Relaxed structures from a DFT study of Fe on Mo's site at the top of the slip by 1/2[1-11] on (110) in Mo (Im-3m)

They can include metastable forms and reference structures, such as a clean host or a free molecule. Learned potentials proposed many of the starting structures, and made any amorphous part.

A guest at one site (FeMo119, net moment 3.2 μB), relaxed in r2SCAN with the slip held:
120
Lattice="7.2765 -5.1453 0 1.8191 10.2905 0 0.4548 -1.2863 22.4573" pbc="T T T"
Mo 4.547 -1.287 1.029
Mo 7.275 -1.287 1.03
Mo 0.91 1.287 1.028
Mo 3.639 1.284 1.03
Mo 6.365 1.285 1.03
Mo 2.73 3.861 1.03
Mo 5.456 3.86 1.03
Mo 8.186 3.859 1.028
Mo 1.821 6.431 1.03
Mo 4.548 6.433 1.029
Mo 5.476 -3.873 1.052
Mo 1.8 -1.272 1.053
Fe 7.276 -5.146 3.253
Mo 3.638 -2.573 3.253
Mo 6.366 -2.574 3.253
Mo 2.731 -0.002 3.252
Mo 5.464 0.008 3.253
Mo 8.186 0 3.253
Mo 1.802 2.548 3.253
Mo 4.548 2.573 3.253
Mo 7.293 2.597 3.253
Mo 3.632 5.136 3.254
Mo 6.365 5.147 3.252
Mo 2.73 7.719 3.253
Mo 5.477 -3.872 5.455
Mo 1.8 -1.273 5.455
Mo 4.548 -1.288 5.479
Mo 7.275 -1.287 5.478
Mo 0.91 1.287 5.479
Mo 3.639 1.285 5.478
Mo 6.366 1.285 5.478
Mo 2.73 3.861 5.478
Mo 5.457 3.861 5.478
Mo 8.185 3.858 5.479
Mo 1.821 6.432 5.478
Mo 4.548 6.433 5.479
Mo 7.277 -5.145 7.698
Mo 3.638 -2.572 7.684
Mo 6.366 -2.573 7.7
Mo 2.729 -0.002 7.7
Mo 5.457 -0.001 7.699
Mo 8.186 0 7.698
Mo 1.82 2.573 7.699
Mo 4.548 2.573 7.699
Mo 7.276 2.572 7.699
Mo 3.638 5.146 7.699
Mo 6.366 5.147 7.7
Mo 2.729 7.718 7.7
Mo 5.456 -3.858 9.918
Mo 1.82 -1.287 9.918
Mo 4.547 -1.288 9.922
Mo 7.278 -1.287 9.92
Mo 0.909 1.286 9.919
Mo 3.637 1.286 9.92
Mo 6.367 1.287 9.923
Mo 2.729 3.86 9.923
Mo 5.458 3.859 9.92
Mo 8.187 3.858 9.918
Mo 1.818 6.433 9.921
Mo 4.548 6.433 9.921
Mo 6.823 -3.858 12.352
Mo 3.182 -1.287 12.353
Mo 5.912 -1.286 12.352
Mo 2.274 1.286 12.353
Mo 5.003 1.284 12.353
Mo 7.732 1.286 12.355
Mo 1.365 3.858 12.354
Mo 4.093 3.859 12.354
Mo 6.821 3.86 12.352
Mo 3.184 6.432 12.352
Mo 5.912 6.432 12.352
Mo 2.273 9.005 12.352
Mo 5.002 -2.573 14.575
Mo 7.731 -2.572 14.576
Mo 1.364 -0.001 14.575
Mo 4.094 0 14.576
Mo 6.822 0 14.574
Mo 3.183 2.572 14.575
Mo 5.912 2.573 14.577
Mo 8.64 2.573 14.575
Mo 2.275 5.145 14.576
Mo 5.003 5.145 14.575
Mo 7.731 5.146 14.575
Mo 4.093 7.718 14.576
Mo 6.821 -3.859 16.8
Mo 3.183 -1.286 16.8
Mo 5.912 -1.286 16.801
Mo 2.274 1.287 16.799
Mo 5.003 1.285 16.797
Mo 7.732 1.287 16.799
Mo 1.365 3.858 16.797
Mo 4.093 3.86 16.801
Mo 6.822 3.858 16.799
Mo 3.183 6.432 16.799
Mo 5.912 6.432 16.8
Mo 2.274 9.005 16.8
Mo 5.002 -2.574 19.031
Mo 7.732 -2.573 19.031
Mo 1.364 -0.001 19.033
Mo 4.092 0 19.031
Mo 6.821 -0.001 19.03
Mo 3.184 2.573 19.03
Mo 5.913 2.573 19.031
Mo 8.641 2.573 19.032
Mo 2.273 5.147 19.031
Mo 5.003 5.146 19.031
Mo 7.731 5.146 19.032
Mo 4.094 7.717 19.032
Mo 6.82 -3.859 21.259
Mo 3.184 -1.287 21.259
Mo 5.913 -1.286 21.259
Mo 2.274 1.287 21.258
Mo 5.002 1.286 21.261
Mo 7.731 1.286 21.258
Mo 1.364 3.859 21.26
Mo 4.093 3.859 21.259
Mo 6.821 3.86 21.259
Mo 3.185 6.432 21.259
Mo 5.912 6.432 21.273
Mo 2.274 9.004 21.259

A guest at one site (FeMo119, net moment 2.9 μB), relaxed in r2SCAN with the slip held:
120
Lattice="7.2765 -5.1453 0 1.8191 10.2905 0 0.4548 -1.2863 22.4573" pbc="T T T"
Mo 5.457 -3.859 1.028
Mo 1.819 -1.286 1.027
Mo 4.548 -1.287 1.028
Mo 7.277 -1.286 1.027
Mo 0.91 1.286 1.029
Mo 3.638 1.286 1.028
Mo 6.367 1.287 1.029
Mo 2.729 3.859 1.027
Mo 5.458 3.859 1.027
Mo 8.186 3.859 1.027
Mo 1.819 6.432 1.027
Mo 4.548 6.431 1.031
Mo 7.278 -5.145 3.258
Mo 3.638 -2.572 3.257
Mo 6.365 -2.571 3.259
Mo 2.731 -0.002 3.259
Mo 5.458 -0.001 3.257
Mo 8.187 -0.001 3.259
Mo 1.818 2.573 3.259
Mo 4.546 2.573 3.26
Mo 7.276 2.572 3.257
Mo 3.638 5.146 3.258
Mo 6.369 5.144 3.259
Mo 2.727 7.719 3.26
Mo 5.455 -3.857 5.488
Mo 1.823 -1.29 5.49
Mo 4.548 -1.286 5.502
Mo 7.273 -1.283 5.49
Mo 0.91 1.286 5.483
Mo 3.64 1.284 5.487
Mo 6.368 1.288 5.489
Mo 2.729 3.859 5.491
Mo 5.457 3.859 5.491
Mo 8.186 3.859 5.491
Mo 1.819 6.432 5.492
Mo 4.547 6.43 5.489
Mo 7.273 -5.15 7.706
Mo 3.643 -2.576 7.72
Mo 6.39 -2.589 7.722
Mo 2.707 0.015 7.722
Mo 5.454 0.003 7.719
Mo 8.182 0.001 7.714
Mo 1.822 2.577 7.706
Mo 4.551 2.569 7.714
Mo 7.275 2.571 7.714
Mo 3.64 5.148 7.713
Mo 6.363 5.149 7.714
Mo 2.732 7.717 7.714
Mo 5.481 -3.857 9.943
Mo 1.826 -1.275 9.93
Mo 4.549 -1.285 9.912
Mo 7.269 -1.302 9.932
Fe 0.912 1.284 9.885
Mo 3.615 1.284 9.94
Mo 6.391 1.298 9.94
Mo 2.694 3.82 9.926
Mo 5.456 3.861 9.929
Mo 8.219 3.9 9.928
Mo 1.818 6.431 9.935
Mo 4.523 6.422 9.94
Mo 6.837 -3.837 12.275
Mo 3.18 -1.271 12.342
Mo 5.915 -1.299 12.345
Mo 2.255 1.269 12.273
Mo 4.092 3.855 12.348
Mo 6.825 3.858 12.35
Mo 5.001 1.29 12.353
Mo 7.727 1.277 12.368
Mo 1.373 3.883 12.368
Mo 3.188 6.44 12.366
Mo 5.915 6.427 12.353
Mo 2.265 8.982 12.367
Mo 5.011 -2.579 14.558
Mo 7.734 -2.58 14.553
Mo 1.362 0.007 14.554
Mo 4.083 0.007 14.556
Mo 6.818 0.002 14.577
Mo 3.181 2.574 14.565
Mo 5.91 2.575 14.571
Mo 8.639 2.572 14.577
Mo 2.277 5.146 14.577
Mo 5.005 5.143 14.571
Mo 7.734 5.144 14.565
Mo 4.097 7.717 14.576
Mo 6.823 -3.858 16.788
Mo 3.185 -1.285 16.788
Mo 5.909 -1.288 16.787
Mo 2.272 1.286 16.787
Mo 5.001 1.287 16.794
Mo 7.73 1.285 16.795
Mo 1.364 3.857 16.791
Mo 4.093 3.858 16.793
Mo 6.823 3.86 16.794
Mo 3.184 6.433 16.795
Mo 5.913 6.431 16.793
Mo 2.275 9.006 16.791
Mo 5.004 -2.572 19.023
Mo 7.731 -2.573 19.022
Mo 1.365 0 19.023
Mo 4.092 -0.001 19.022
Mo 6.823 -0.002 19.023
Mo 3.183 2.573 19.024
Mo 5.911 2.572 19.024
Mo 8.64 2.573 19.026
Mo 2.274 5.145 19.026
Mo 5.004 5.146 19.025
Mo 7.732 5.146 19.023
Mo 4.092 7.719 19.023
Mo 6.822 -3.859 21.254
Mo 3.183 -1.286 21.254
Mo 5.912 -1.286 21.253
Mo 2.274 1.286 21.253
Mo 5.003 1.286 21.253
Mo 7.731 1.287 21.254
Mo 1.364 3.859 21.254
Mo 4.093 3.858 21.255
Mo 6.821 3.859 21.256
Mo 3.185 6.432 21.255
Mo 5.912 6.432 21.252
Mo 2.273 9.005 21.253

A guest at one site (FeMo119, net moment 2.9 μB), relaxed in r2SCAN with the slip held:
120
Lattice="7.2765 -5.1453 0 1.8191 10.2905 0 0.4548 -1.2863 22.4573" pbc="T T T"
Mo 5.456 -3.858 1.032
Mo 1.82 -1.287 1.031
Mo 4.548 -1.287 1.03
Mo 7.277 -1.287 1.029
Mo 0.909 1.286 1.031
Mo 3.637 1.286 1.03
Mo 6.367 1.286 1.03
Mo 2.729 3.859 1.029
Mo 5.458 3.859 1.03
Mo 8.186 3.86 1.031
Mo 1.819 6.433 1.03
Mo 4.548 6.432 1.03
Mo 7.277 -5.146 3.26
Mo 3.639 -2.572 3.272
Mo 6.367 -2.573 3.259
Mo 2.728 0 3.259
Mo 5.458 0 3.258
Mo 8.186 0 3.261
Mo 1.82 2.574 3.257
Mo 4.547 2.573 3.261
Mo 7.275 2.572 3.257
Mo 3.638 5.146 3.258
Mo 6.368 5.146 3.259
Mo 2.729 7.718 3.259
Mo 5.474 -3.873 5.509
Mo 1.803 -1.273 5.509
Mo 4.547 -1.286 5.487
Mo 7.274 -1.286 5.487
Mo 0.908 1.286 5.489
Mo 3.64 1.284 5.486
Mo 6.366 1.285 5.488
Mo 2.73 3.86 5.488
Mo 5.455 3.862 5.487
Mo 8.188 3.859 5.489
Mo 1.821 6.431 5.487
Mo 4.548 6.432 5.488
Fe 7.277 -5.145 7.699
Mo 3.638 -2.573 7.701
Mo 6.363 -2.571 7.704
Mo 2.729 0.001 7.709
Mo 5.462 0.007 7.708
Mo 8.186 0 7.707
Mo 1.803 2.551 7.701
Mo 4.548 2.573 7.709
Mo 7.292 2.594 7.701
Mo 3.633 5.137 7.708
Mo 6.368 5.145 7.71
Mo 2.732 7.717 7.704
Mo 5.478 -3.885 9.878
Mo 1.797 -1.261 9.878
Mo 4.537 -1.287 9.93
Mo 7.274 -1.286 9.924
Mo 0.893 1.306 9.914
Mo 3.638 1.287 9.924
Mo 6.366 1.284 9.926
Mo 8.204 3.841 9.915
Mo 2.73 3.862 9.927
Mo 5.458 3.856 9.927
Mo 1.821 6.431 9.924
Mo 4.557 6.431 9.93
Mo 6.826 -3.856 12.332
Mo 3.177 -1.292 12.335
Mo 2.276 1.279 12.35
Mo 5.919 6.439 12.335
Mo 2.268 9 12.334
Mo 5.917 -1.28 12.356
Mo 5.002 1.285 12.356
Mo 7.731 1.289 12.35
Mo 1.365 3.856 12.351
Mo 4.094 3.861 12.358
Mo 6.82 3.866 12.351
Mo 3.179 6.426 12.356
Mo 5.002 -2.573 14.565
Mo 7.733 -2.574 14.571
Mo 1.365 -0.001 14.565
Mo 4.093 0 14.572
Mo 6.823 0 14.574
Mo 3.183 2.571 14.574
Mo 5.913 2.573 14.574
Mo 8.641 2.574 14.572
Mo 2.272 5.146 14.575
Mo 5.002 5.145 14.572
Mo 7.731 5.147 14.566
Mo 4.093 7.718 14.566
Mo 6.822 -3.859 16.792
Mo 3.183 -1.287 16.793
Mo 5.913 -1.287 16.795
Mo 2.274 1.285 16.795
Mo 5.002 1.286 16.796
Mo 7.731 1.287 16.797
Mo 1.365 3.858 16.796
Mo 4.094 3.859 16.796
Mo 6.821 3.86 16.794
Mo 3.183 6.432 16.795
Mo 5.912 6.433 16.793
Mo 2.274 9.005 16.793
Mo 5.002 -2.573 19.026
Mo 7.731 -2.572 19.027
Mo 1.364 -0.001 19.026
Mo 4.094 0 19.026
Mo 6.822 0 19.026
Mo 3.183 2.572 19.027
Mo 5.912 2.573 19.028
Mo 8.64 2.573 19.027
Mo 2.274 5.145 19.028
Mo 5.003 5.145 19.026
Mo 7.732 5.146 19.026
Mo 4.093 7.719 19.027
Mo 6.822 -3.86 21.256
Mo 3.183 -1.286 21.257
Mo 5.912 -1.287 21.257
Mo 2.274 1.287 21.255
Mo 5.003 1.286 21.256
Mo 7.732 1.286 21.256
Mo 1.364 3.859 21.255
Mo 4.093 3.86 21.258
Mo 6.821 3.859 21.257
Mo 3.183 6.432 21.256
Mo 5.913 6.432 21.256
Mo 2.274 9.005 21.257

A guest at one site (FeMo119, net moment 3.1 μB), relaxed in r2SCAN with the slip held:
120
Lattice="7.2765 -5.1453 0 1.8191 10.2905 0 0.4548 -1.2863 22.4573" pbc="T T T"
Mo 5.457 -3.859 1.03
Mo 1.82 -1.286 1.031
Mo 4.548 -1.286 1.045
Mo 7.275 -1.287 1.03
Mo 0.91 1.286 1.031
Mo 3.638 1.286 1.03
Mo 6.367 1.286 1.03
Mo 2.729 3.859 1.03
Mo 5.457 3.859 1.032
Mo 8.186 3.859 1.03
Mo 1.819 6.432 1.033
Mo 4.548 6.432 1.03
Mo 7.275 -5.146 3.256
Mo 3.639 -2.572 3.256
Mo 6.387 -2.586 3.278
Mo 2.709 0.014 3.279
Mo 5.457 -0.001 3.256
Mo 8.184 0 3.257
Mo 1.819 2.574 3.256
Mo 4.549 2.57 3.257
Mo 7.274 2.571 3.258
Mo 3.64 5.147 3.258
Mo 6.366 5.147 3.258
Mo 2.731 7.718 3.257
Mo 5.456 -3.858 5.483
Mo 1.821 -1.286 5.482
Mo 4.548 -1.286 5.481
Mo 7.275 -1.287 5.483
Fe 0.91 1.287 5.476
Mo 3.639 1.285 5.483
Mo 6.373 1.294 5.482
Mo 2.712 3.836 5.481
Mo 5.457 3.859 5.485
Mo 8.203 3.882 5.482
Mo 1.819 6.431 5.482
Mo 4.542 6.424 5.482
Mo 7.28 -5.143 7.7
Mo 3.64 -2.573 7.702
Mo 6.388 -2.589 7.674
Mo 2.708 0.016 7.674
Mo 5.456 0 7.702
Mo 8.185 -0.001 7.7
Mo 1.816 2.571 7.7
Mo 4.549 2.571 7.7
Mo 7.277 2.571 7.701
Mo 3.638 5.147 7.701
Mo 6.366 5.147 7.7
Mo 2.73 7.718 7.7
Mo 5.461 -3.862 9.923
Mo 1.824 -1.284 9.919
Mo 4.548 -1.287 9.895
Mo 7.271 -1.289 9.92
Mo 0.91 1.285 9.92
Mo 3.636 1.288 9.923
Mo 6.366 1.286 9.922
Mo 2.732 3.861 9.921
Mo 5.457 3.859 9.917
Mo 8.183 3.86 9.92
Mo 1.819 6.432 9.92
Mo 4.549 6.433 9.922
Mo 3.186 -1.285 12.347
Mo 5.909 -1.288 12.347
Mo 4.092 3.857 12.349
Mo 6.824 3.859 12.349
Mo 6.821 -3.858 12.352
Mo 2.274 1.288 12.352
Mo 5.004 1.288 12.354
Mo 7.732 1.284 12.353
Mo 1.363 3.858 12.351
Mo 3.182 6.433 12.353
Mo 5.91 6.43 12.354
Mo 2.276 9.004 12.351
Mo 5.003 -2.572 14.573
Mo 7.731 -2.573 14.573
Mo 1.365 0.001 14.573
Mo 4.093 -0.001 14.573
Mo 6.822 -0.001 14.574
Mo 3.184 2.573 14.575
Mo 5.913 2.573 14.573
Mo 8.64 2.573 14.574
Mo 2.274 5.145 14.573
Mo 5.003 5.145 14.574
Mo 7.731 5.145 14.573
Mo 4.093 7.719 14.573
Mo 6.821 -3.859 16.797
Mo 3.184 -1.287 16.797
Mo 5.912 -1.286 16.797
Mo 2.274 1.286 16.798
Mo 5.004 1.286 16.797
Mo 7.732 1.287 16.796
Mo 1.364 3.859 16.798
Mo 4.093 3.858 16.796
Mo 6.821 3.859 16.798
Mo 3.184 6.431 16.798
Mo 5.912 6.432 16.797
Mo 2.274 9.004 16.797
Mo 5.003 -2.572 19.03
Mo 7.732 -2.573 19.03
Mo 1.364 0 19.03
Mo 4.093 0 19.03
Mo 6.822 0 19.031
Mo 3.184 2.572 19.028
Mo 5.912 2.573 19.028
Mo 8.64 2.573 19.029
Mo 2.274 5.145 19.027
Mo 5.003 5.146 19.031
Mo 7.731 5.145 19.029
Mo 4.093 7.718 19.029
Mo 6.821 -3.859 21.26
Mo 3.185 -1.287 21.259
Mo 5.912 -1.288 21.258
Mo 2.273 1.286 21.26
Mo 5.002 1.287 21.258
Mo 7.731 1.286 21.257
Mo 1.365 3.858 21.258
Mo 4.093 3.86 21.257
Mo 6.823 3.859 21.258
Mo 3.183 6.433 21.259
Mo 5.912 6.432 21.258
Mo 2.274 9.004 21.259

A guest at one site (FeMo119, net moment 3.2 μB), relaxed in r2SCAN with the slip held:
120
Lattice="7.2765 -5.1453 0 1.8191 10.2905 0 0.4548 -1.2863 22.4573" pbc="T T T"
Mo 5.456 -3.858 1.026
Mo 1.821 -1.285 1.025
Mo 4.548 -1.286 1.026
Mo 7.274 -1.287 1.026
Fe 0.91 1.287 1.025
Mo 3.64 1.285 1.024
Mo 6.373 1.294 1.025
Mo 2.712 3.835 1.025
Mo 5.457 3.858 1.026
Mo 8.203 3.882 1.025
Mo 1.819 6.431 1.025
Mo 4.542 6.424 1.025
Mo 7.276 -5.146 3.25
Mo 3.638 -2.571 3.249
Mo 6.387 -2.586 3.226
Mo 2.709 0.013 3.227
Mo 5.457 -0.001 3.249
Mo 8.185 0 3.248
Mo 1.82 2.573 3.249
Mo 4.549 2.571 3.248
Mo 7.275 2.57 3.248
Mo 3.64 5.147 3.248
Mo 6.366 5.147 3.248
Mo 2.731 7.718 3.248
Mo 5.457 -3.858 5.477
Mo 1.82 -1.286 5.478
Mo 4.547 -1.286 5.464
Mo 7.276 -1.286 5.478
Mo 0.909 1.286 5.477
Mo 3.639 1.285 5.477
Mo 6.367 1.286 5.478
Mo 2.729 3.859 5.478
Mo 5.458 3.859 5.476
Mo 8.186 3.858 5.478
Mo 1.819 6.432 5.476
Mo 4.548 6.432 5.478
Mo 7.277 -5.145 7.699
Mo 3.638 -2.571 7.7
Mo 6.366 -2.573 7.699
Mo 2.729 0 7.698
Mo 5.457 -0.001 7.701
Mo 8.187 -0.002 7.699
Mo 1.819 2.572 7.7
Mo 4.546 2.573 7.699
Mo 7.276 2.572 7.702
Mo 3.639 5.146 7.702
Mo 6.369 5.145 7.699
Mo 2.728 7.718 7.699
Mo 5.457 -3.858 9.922
Mo 1.819 -1.286 9.922
Mo 4.548 -1.286 9.921
Mo 7.277 -1.285 9.923
Mo 0.909 1.285 9.923
Mo 3.639 1.286 9.923
Mo 6.367 1.287 9.919
Mo 2.729 3.858 9.924
Mo 5.458 3.86 9.925
Mo 8.185 3.858 9.924
Mo 1.819 6.432 9.925
Mo 4.548 6.431 9.921
Mo 6.822 -3.858 12.355
Mo 3.183 -1.287 12.354
Mo 5.912 -1.286 12.354
Mo 2.274 1.287 12.355
Mo 5.004 1.286 12.354
Mo 7.733 1.286 12.354
Mo 1.364 3.859 12.357
Mo 4.092 3.859 12.355
Mo 6.822 3.859 12.358
Mo 3.183 6.431 12.357
Mo 5.911 6.43 12.353
Mo 2.274 9.005 12.355
Mo 5.002 -2.572 14.579
Mo 7.731 -2.573 14.578
Mo 1.364 0 14.578
Mo 4.093 0 14.577
Mo 6.821 0 14.58
Mo 3.184 2.572 14.577
Mo 5.913 2.572 14.576
Mo 8.641 2.573 14.578
Mo 2.274 5.145 14.576
Mo 5.003 5.145 14.58
Mo 7.731 5.145 14.578
Mo 4.093 7.718 14.577
Mo 6.821 -3.859 16.803
Mo 3.184 -1.286 16.803
Mo 5.912 -1.287 16.801
Mo 2.273 1.286 16.802
Mo 5.002 1.287 16.802
Mo 7.731 1.286 16.8
Mo 1.364 3.858 16.802
Mo 4.093 3.859 16.8
Mo 6.823 3.859 16.802
Mo 3.183 6.433 16.802
Mo 5.912 6.433 16.801
Mo 2.275 9.005 16.802
Mo 5.003 -2.573 19.045
Mo 7.73 -2.572 19.031
Mo 1.364 0 19.033
Mo 4.093 -0.001 19.031
Mo 6.822 0.001 19.032
Mo 3.183 2.573 19.031
Mo 5.912 2.573 19.033
Mo 8.642 2.573 19.031
Mo 2.274 5.145 19.034
Mo 5.002 5.145 19.032
Mo 7.731 5.147 19.032
Mo 4.094 7.718 19.032
Mo 6.842 -3.873 21.281
Mo 3.164 -1.273 21.28
Mo 5.912 -1.287 21.257
Mo 2.275 1.287 21.256
Mo 5.003 1.285 21.258
Mo 7.729 1.284 21.259
Mo 1.363 3.859 21.259
Mo 4.095 3.862 21.258
Mo 6.821 3.861 21.258
Mo 3.186 6.432 21.259
Mo 5.913 6.433 21.258
Mo 2.272 9.003 21.257
